Orthorhombic Mg2LaPrPt2In6 from first principles

This crystal was derived from MgLaPtIn3 (Pmma; itself a constructed crystal) by replacing 50% of the La by Pr in an ordered pattern.

Structure relaxed by PBEsol in the program VASP. Also run on that structure: r2SCAN (VASP) and MVS (VASP). Relaxed separately: the machine-learned potential MACE-MPA-0.

Computing times, on virtual CPUs of a shared Intel Xeon server
Method | k-points | One run
PBEsol (VASP) | 4×8×5 | 4.1 min on 16 CPUs
r2SCAN (VASP) | 4×8×5 | 19 min on 8 CPUs
MVS (VASP) | 4×8×5 | 9.9 min on 8 CPUs
MACE-MPA-0 | n/a | under 1 s on 1 CPU
One run is the wall time to compute the 12-atom cell from scratch, at fixed geometry with those k-points, plus any analysis of its bands, orbitals and charges, which differs between methods.

PBEsol: Without U the 4f levels lie too near the Fermi level. r2SCAN: Without U the 4f levels lie too near the Fermi level. MVS: Without U the 4f levels lie too near the Fermi level. MVS is the meta-GGA “made very simple”, a forerunner of SCAN. The density of states is a broadened average over interpolated bands, and can be 20% or more from the value at the Fermi level itself. The spins were started parallel, and another order may lie lower.

Property | Method and value
Formation energy (eV/atom) | PBEsol gives −0.607, MACE-MPA-0 gives −0.590
Spin moment per atom (μB) | PBEsol gives 0.20, r2SCAN gives 0.21, MVS gives 0.21
Volume per atom (Å³) | PBEsol gives 22.35, MACE-MPA-0 gives 23.59
Bulk modulus (GPa) | MACE-MPA-0 gives 68
Density of states within 0.4 eV of E_F (states/eV per atom) | PBEsol gives 0.71, r2SCAN gives 0.46, MVS gives 0.43

It has no band gap in PBEsol, and the states at the Fermi level are mainly Pr f.

At 0 K, MACE-MPA-0 finds no imaginary vibration in a supercell of 24 atoms.

Orthorhombic, Pmm2 (No. 25), with a = 4.339 Å, b = 8.277 Å, c = 7.470 Å
Mg 2g (0, 0.249, 0.999)
In 1c (1/2, 0, 0.940), 1d (1/2, 1/2, 0.056), 2h (1/2, 0.193, 0.309), 2h (1/2, 0.304, 0.691)
Pr 1a (0, 0, 0.611)
La 1b (0, 1/2, 0.392)
Pt 1a (0, 0, 0.209), 1b (0, 1/2, 0.793)